Relaxed structures from a DFT study of these cases:
- HfCl4 adsorbed on bare Ir(111)
- the reaction HfCl4 → HfCl3* + Cl* on bare Ir(111)

They can include metastable forms and reference structures, such as a clean host or a free molecule. Learned potentials proposed many of the starting structures, and made any amorphous part.

A slab (Cl4HfIr64), relaxed in r2SCAN+rVV10 with the first 32 atoms held:
69
Lattice="10.8437 0 0 -5.4218 9.3909 0 0 0 25" pbc="T T F"
Ir 0 1.565 6
Ir 2.711 1.565 6
Ir 5.422 1.565 6
Ir 8.133 1.565 6
Ir -1.356 3.913 6
Ir 1.356 3.913 6
Ir 4.066 3.913 6
Ir 6.777 3.913 6
Ir -2.711 6.261 6
Ir 0 6.261 6
Ir 2.711 6.261 6
Ir 5.422 6.261 6
Ir -4.066 8.608 6
Ir -1.356 8.608 6
Ir 1.356 8.608 6
Ir 4.066 8.608 6
Ir 1.356 0.783 8.214
Ir 4.066 0.783 8.214
Ir 6.777 0.783 8.214
Ir 9.488 0.783 8.214
Ir 0 3.13 8.214
Ir 2.711 3.13 8.214
Ir 5.422 3.13 8.214
Ir 8.133 3.13 8.214
Ir -1.356 5.478 8.214
Ir 1.356 5.478 8.214
Ir 4.066 5.478 8.214
Ir 6.777 5.478 8.214
Ir -2.711 7.826 8.214
Ir 0 7.826 8.214
Ir 2.711 7.826 8.214
Ir 5.422 7.826 8.214
Ir 2.716 0 10.384
Ir 10.838 0.003 10.381
Ir 6.775 2.345 10.382
Ir -1.356 2.357 10.39
Ir 1.351 2.365 10.406
Ir 4.062 2.352 10.381
Ir -2.708 4.697 10.38
Ir 0.008 4.697 10.4
Ir 2.694 4.706 10.442
Ir 5.415 4.698 10.379
Ir -4.064 7.042 10.386
Ir 4.059 7.046 10.389
Ir -1.36 7.054 10.36
Ir 0.007 9.383 10.403
Ir 2.693 9.377 10.415
Ir 1.36 7.042 10.452
Ir 5.46 6.258 12.546
Ir -0.005 1.544 12.556
Ir 2.724 1.549 12.558
Ir 5.419 1.583 12.552
Ir 8.138 1.579 12.56
Ir -1.384 3.907 12.56
Ir 4.101 3.886 12.555
Ir 6.78 3.91 12.56
Ir -2.711 6.262 12.561
Ir -0.061 6.255 12.598
Ir -4.063 8.611 12.563
Ir -1.386 8.604 12.553
Ir 4.098 8.628 12.551
Ir 1.352 3.88 12.654
Ir 2.78 6.252 12.662
Ir 1.355 8.638 12.664
Hf 0.83 6.282 14.972
Cl 1.135 3.792 15.1
Cl 3.303 6.273 15.077
Cl 1.151 8.764 15.107
Cl -0.857 6.278 16.581

A slab (Cl4HfIr64), relaxed in r2SCAN+rVV10 with the first 32 atoms held:
69
Lattice="10.8437 0 0 -5.4218 9.3909 0 0 0 25" pbc="T T F"
Ir 0 1.565 6
Ir 2.711 1.565 6
Ir 5.422 1.565 6
Ir 8.133 1.565 6
Ir -1.356 3.913 6
Ir 1.356 3.913 6
Ir 4.066 3.913 6
Ir 6.777 3.913 6
Ir -2.711 6.261 6
Ir 0 6.261 6
Ir 2.711 6.261 6
Ir 5.422 6.261 6
Ir -4.066 8.608 6
Ir -1.356 8.608 6
Ir 1.356 8.608 6
Ir 4.066 8.608 6
Ir 1.356 0.783 8.214
Ir 4.066 0.783 8.214
Ir 6.777 0.783 8.214
Ir 9.488 0.783 8.214
Ir 0 3.13 8.214
Ir 2.711 3.13 8.214
Ir 5.422 3.13 8.214
Ir 8.133 3.13 8.214
Ir -1.356 5.478 8.214
Ir 1.356 5.478 8.214
Ir 4.066 5.478 8.214
Ir 6.777 5.478 8.214
Ir -2.711 7.826 8.214
Ir 0 7.826 8.214
Ir 2.711 7.826 8.214
Ir 5.422 7.826 8.214
Ir 5.414 0.01 10.399
Ir 8.122 0.001 10.388
Ir 1.354 2.345 10.389
Ir 4.063 2.332 10.444
Ir 6.761 2.341 10.405
Ir 9.485 2.348 10.381
Ir -0.003 4.704 10.384
Ir 2.709 4.693 10.379
Ir 5.416 4.694 10.383
Ir 8.125 4.705 10.382
Ir -1.366 7.038 10.36
Ir 1.349 7.049 10.381
Ir 4.068 7.048 10.382
Ir -4.065 7.058 10.403
Ir -5.405 9.388 10.414
Ir 2.707 0.009 10.453
Ir -0.033 1.585 12.55
Ir 1.337 3.946 12.546
Ir 8.153 1.57 12.556
Ir -1.358 3.913 12.563
Ir 6.785 3.933 12.558
Ir 4.073 3.956 12.554
Ir -2.692 6.237 12.554
Ir 0 6.259 12.56
Ir 2.712 6.266 12.56
Ir 5.406 6.251 12.554
Ir -1.319 8.557 12.599
Ir 1.375 8.588 12.559
Ir 4.051 8.609 12.558
Ir 2.684 1.628 12.661
Ir 5.453 1.578 12.656
Ir -4.092 8.592 12.662
Hf -1.788 9.316 14.972
Cl 5.634 1.434 15.103
Cl 2.403 2.072 15.075
Cl -4.1 8.352 15.106
Cl -0.942 7.851 16.576

A slab (Cl4HfIr64), relaxed in r2SCAN+rVV10 with the first 32 atoms held:
69
Lattice="10.8437 0 0 -5.4218 9.3909 0 0 0 25" pbc="T T F"
Ir 0 1.565 6
Ir 2.711 1.565 6
Ir 5.422 1.565 6
Ir 8.133 1.565 6
Ir -1.356 3.913 6
Ir 1.356 3.913 6
Ir 4.066 3.913 6
Ir 6.777 3.913 6
Ir -2.711 6.261 6
Ir 0 6.261 6
Ir 2.711 6.261 6
Ir 5.422 6.261 6
Ir -4.066 8.608 6
Ir -1.356 8.608 6
Ir 1.356 8.608 6
Ir 4.066 8.608 6
Ir 1.356 0.783 8.214
Ir 4.066 0.783 8.214
Ir 6.777 0.783 8.214
Ir 9.488 0.783 8.214
Ir 0 3.13 8.214
Ir 2.711 3.13 8.214
Ir 5.422 3.13 8.214
Ir 8.133 3.13 8.214
Ir -1.356 5.478 8.214
Ir 1.356 5.478 8.214
Ir 4.066 5.478 8.214
Ir 6.777 5.478 8.214
Ir -2.711 7.826 8.214
Ir 0 7.826 8.214
Ir 2.711 7.826 8.214
Ir 5.422 7.826 8.214
Ir 2.71 0.001 10.381
Ir 5.422 0.008 10.397
Ir 8.121 0.001 10.391
Ir 1.359 2.345 10.389
Ir 4.072 2.34 10.414
Ir 6.762 2.342 10.417
Ir 9.482 2.351 10.385
Ir -2.713 4.711 10.417
Ir -0.007 4.705 10.39
Ir 2.709 4.695 10.386
Ir 5.422 4.695 10.39
Ir -4.057 7.042 10.414
Ir -1.362 7.038 10.397
Ir 1.348 7.047 10.384
Ir 4.066 7.045 10.386
Ir -5.418 9.39 10.389
Ir -0.005 1.568 12.566
Ir 2.683 1.571 12.566
Ir 5.428 1.57 12.65
Ir 8.154 1.562 12.563
Ir -1.343 3.895 12.563
Ir 1.357 3.912 12.565
Ir 4.058 3.931 12.563
Ir 6.772 3.916 12.561
Ir 0.026 6.246 12.567
Ir -2.711 6.253 12.649
Ir 2.715 6.258 12.564
Ir 5.402 6.259 12.563
Ir -4.086 8.629 12.566
Ir -1.361 8.611 12.581
Ir 1.38 8.592 12.567
Ir 4.067 8.608 12.566
Cl 5.362 1.424 15.073
Cl -2.617 6.382 15.071
Hf -1.336 8.6 15.143
Cl 2.312 0.229 16.265
Cl 0.437 7.574 16.261

A slab (Cl4HfIr64), relaxed in r2SCAN+rVV10 with the first 32 atoms held:
69
Lattice="10.8437 0 0 -5.4218 9.3909 0 0 0 25" pbc="T T F"
Ir 0 1.565 6
Ir 2.711 1.565 6
Ir 5.422 1.565 6
Ir 8.133 1.565 6
Ir -1.356 3.913 6
Ir 1.356 3.913 6
Ir 4.066 3.913 6
Ir 6.777 3.913 6
Ir -2.711 6.261 6
Ir 0 6.261 6
Ir 2.711 6.261 6
Ir 5.422 6.261 6
Ir -4.066 8.608 6
Ir -1.356 8.608 6
Ir 1.356 8.608 6
Ir 4.066 8.608 6
Ir 1.356 0.783 8.214
Ir 4.066 0.783 8.214
Ir 6.777 0.783 8.214
Ir 9.488 0.783 8.214
Ir 0 3.13 8.214
Ir 2.711 3.13 8.214
Ir 5.422 3.13 8.214
Ir 8.133 3.13 8.214
Ir -1.356 5.478 8.214
Ir 1.356 5.478 8.214
Ir 4.066 5.478 8.214
Ir 6.777 5.478 8.214
Ir -2.711 7.826 8.214
Ir 0 7.826 8.214
Ir 2.711 7.826 8.214
Ir 5.422 7.826 8.214
Ir 0.001 -0.001 10.388
Ir 8.128 0.001 10.387
Ir 4.063 2.345 10.385
Ir -1.36 2.362 10.407
Ir 1.349 2.352 10.387
Ir 6.778 2.353 10.389
Ir -2.701 4.697 10.41
Ir -0.019 4.697 10.412
Ir 2.703 4.699 10.384
Ir 5.423 4.699 10.385
Ir -1.358 7.045 10.431
Ir 4.065 7.044 10.39
Ir -4.07 7.052 10.368
Ir 1.354 7.051 10.368
Ir -2.703 9.382 10.412
Ir -0.015 9.381 10.414
Ir 0.013 1.546 12.558
Ir 8.12 1.542 12.557
Ir 2.704 1.586 12.556
Ir 5.427 1.586 12.558
Ir 1.379 3.912 12.562
Ir 4.065 3.916 12.563
Ir 6.753 3.913 12.562
Ir -2.749 6.258 12.599
Ir 0.041 6.258 12.589
Ir 2.713 6.258 12.564
Ir 5.422 6.259 12.565
Ir -4.092 8.6 12.559
Ir 1.379 8.601 12.559
Ir 4.066 8.605 12.567
Ir -1.355 3.892 12.656
Ir -1.353 8.624 12.671
Hf -1.437 6.273 15.025
Cl -1.418 3.74 15.061
Cl -1.409 8.801 15.071
Cl 0.641 6.265 16.121
Cl -3.288 6.268 16.449

A slab (Cl4HfIr64), relaxed in r2SCAN+rVV10 with the first 32 atoms held:
69
Lattice="10.8437 0 0 -5.4218 9.3909 0 0 0 25" pbc="T T F"
Ir 0 1.565 6
Ir 2.711 1.565 6
Ir 5.422 1.565 6
Ir 8.133 1.565 6
Ir -1.356 3.913 6
Ir 1.356 3.913 6
Ir 4.066 3.913 6
Ir 6.777 3.913 6
Ir -2.711 6.261 6
Ir 0 6.261 6
Ir 2.711 6.261 6
Ir 5.422 6.261 6
Ir -4.066 8.608 6
Ir -1.356 8.608 6
Ir 1.356 8.608 6
Ir 4.066 8.608 6
Ir 1.356 0.783 8.214
Ir 4.066 0.783 8.214
Ir 6.777 0.783 8.214
Ir 9.488 0.783 8.214
Ir 0 3.13 8.214
Ir 2.711 3.13 8.214
Ir 5.422 3.13 8.214
Ir 8.133 3.13 8.214
Ir -1.356 5.478 8.214
Ir 1.356 5.478 8.214
Ir 4.066 5.478 8.214
Ir 6.777 5.478 8.214
Ir -2.711 7.826 8.214
Ir 0 7.826 8.214
Ir 2.711 7.826 8.214
Ir 5.422 7.826 8.214
Ir -0.003 0.009 10.382
Ir 8.123 0.002 10.387
Ir 4.06 2.345 10.388
Ir 6.773 2.345 10.387
Ir -1.358 2.372 10.421
Ir 1.351 2.362 10.415
Ir -2.712 4.697 10.393
Ir 0.002 4.687 10.425
Ir 2.7 4.693 10.407
Ir 5.415 4.695 10.381
Ir -4.062 7.045 10.381
Ir -1.358 7.038 10.382
Ir 1.363 7.049 10.363
Ir 4.056 7.045 10.383
Ir -2.701 9.382 10.414
Ir -0.018 9.378 10.421
Ir -2.75 6.264 12.542
Ir -0.009 1.537 12.566
Ir 2.719 1.556 12.562
Ir 5.421 1.572 12.568
Ir 8.125 1.555 12.566
Ir -1.396 3.898 12.65
Ir 4.088 3.909 12.559
Ir 6.75 3.902 12.553
Ir 0.036 6.289 12.552
Ir 2.737 6.287 12.561
Ir 5.42 6.261 12.561
Ir -4.093 8.607 12.558
Ir 1.378 8.616 12.566
Ir 4.071 8.607 12.564
Ir 1.378 3.886 12.652
Ir -1.364 8.59 12.655
Hf 0.001 5.929 15.017
Cl 1.525 3.919 15.086
Cl -1.499 8.011 15.097
Cl -1.78 4.273 15.233
Cl 1.526 7.066 16.386

A slab (Cl4HfIr64), relaxed in r2SCAN+rVV10 with the first 32 atoms held:
69
Lattice="10.8437 0 0 -5.4218 9.3909 0 0 0 25" pbc="T T F"
Ir 0 1.565 6
Ir 2.711 1.565 6
Ir 5.422 1.565 6
Ir 8.133 1.565 6
Ir -1.356 3.913 6
Ir 1.356 3.913 6
Ir 4.066 3.913 6
Ir 6.777 3.913 6
Ir -2.711 6.261 6
Ir 0 6.261 6
Ir 2.711 6.261 6
Ir 5.422 6.261 6
Ir -4.066 8.608 6
Ir -1.356 8.608 6
Ir 1.356 8.608 6
Ir 4.066 8.608 6
Ir 1.356 0.783 8.214
Ir 4.066 0.783 8.214
Ir 6.777 0.783 8.214
Ir 9.488 0.783 8.214
Ir 0 3.13 8.214
Ir 2.711 3.13 8.214
Ir 5.422 3.13 8.214
Ir 8.133 3.13 8.214
Ir -1.356 5.478 8.214
Ir 1.356 5.478 8.214
Ir 4.066 5.478 8.214
Ir 6.777 5.478 8.214
Ir -2.711 7.826 8.214
Ir 0 7.826 8.214
Ir 2.711 7.826 8.214
Ir 5.422 7.826 8.214
Ir 5.429 0.007 10.359
Ir 10.83 0.008 10.358
Ir 1.367 2.341 10.42
Ir 4.049 2.342 10.422
Ir -1.354 2.353 10.388
Ir 6.769 2.353 10.387
Ir -0.003 4.713 10.42
Ir 2.708 4.697 10.394
Ir 5.418 4.714 10.422
Ir 8.13 4.686 10.359
Ir -4.064 7.048 10.393
Ir -1.364 7.048 10.393
Ir 1.338 7.036 10.421
Ir 4.077 7.037 10.42
Ir -2.714 9.386 10.393
Ir 2.707 9.387 10.388
Ir -0.018 1.561 12.558
Ir 5.438 1.561 12.559
Ir 8.132 1.565 12.565
Ir -1.37 3.899 12.559
Ir 1.356 3.916 12.572
Ir 4.062 3.916 12.572
Ir 6.79 3.901 12.559
Ir -2.713 6.245 12.561
Ir 2.709 6.259 12.572
Ir -4.08 8.616 12.561
Ir -1.343 8.617 12.562
Ir 1.359 8.627 12.559
Ir 4.061 8.627 12.558
Ir 2.71 1.561 12.672
Ir -0.005 6.263 12.67
Ir 5.426 6.264 12.672
Hf -2.714 7.829 14.895
Cl 2.708 0.982 15.058
Cl -0.515 6.55 15.056
Cl 5.923 6.561 15.057
Cl -2.714 7.828 17.254

A slab (Cl4HfIr64), relaxed in r2SCAN+rVV10 with the first 32 atoms held:
69
Lattice="10.8437 0 0 -5.4218 9.3909 0 0 0 25" pbc="T T F"
Ir 0 1.565 6
Ir 2.711 1.565 6
Ir 5.422 1.565 6
Ir 8.133 1.565 6
Ir -1.356 3.913 6
Ir 1.356 3.913 6
Ir 4.066 3.913 6
Ir 6.777 3.913 6
Ir -2.711 6.261 6
Ir 0 6.261 6
Ir 2.711 6.261 6
Ir 5.422 6.261 6
Ir -4.066 8.608 6
Ir -1.356 8.608 6
Ir 1.356 8.608 6
Ir 4.066 8.608 6
Ir 1.356 0.783 8.214
Ir 4.066 0.783 8.214
Ir 6.777 0.783 8.214
Ir 9.488 0.783 8.214
Ir 0 3.13 8.214
Ir 2.711 3.13 8.214
Ir 5.422 3.13 8.214
Ir 8.133 3.13 8.214
Ir -1.356 5.478 8.214
Ir 1.356 5.478 8.214
Ir 4.066 5.478 8.214
Ir 6.777 5.478 8.214
Ir -2.711 7.826 8.214
Ir 0 7.826 8.214
Ir 2.711 7.826 8.214
Ir 5.422 7.826 8.214
Ir 2.704 0.005 10.382
Ir 5.421 0.003 10.385
Ir 8.134 0.006 10.381
Ir 4.059 2.349 10.389
Ir 1.35 2.383 10.41
Ir 6.776 2.356 10.374
Ir 9.483 2.351 10.425
Ir -0.014 4.688 10.418
Ir 2.705 4.695 10.389
Ir 5.418 4.696 10.386
Ir 8.132 4.689 10.402
Ir -1.336 7.03 10.417
Ir 1.356 7.044 10.387
Ir 4.04 7.042 10.425
Ir 6.772 7.049 10.384
Ir 5.413 9.389 10.376
Ir 0.033 1.522 12.598
Ir 2.719 1.55 12.565
Ir 8.099 1.549 12.595
Ir 5.426 1.563 12.566
Ir 1.377 3.871 12.592
Ir 4.096 3.893 12.561
Ir 6.751 3.91 12.557
Ir -2.732 6.281 12.556
Ir -0.036 6.303 12.587
Ir 2.754 6.284 12.591
Ir 5.434 6.259 12.566
Ir -4.061 8.605 12.564
Ir -1.366 8.622 12.563
Ir 1.347 8.645 12.558
Ir 4.071 8.606 12.578
Ir -1.393 3.921 12.672
Cl 1.411 5.507 14.48
Hf 9.812 1.783 14.952
Cl -1.634 4.106 15.182
Cl 8.365 0.254 15.972
Cl 0.899 1.681 16.248
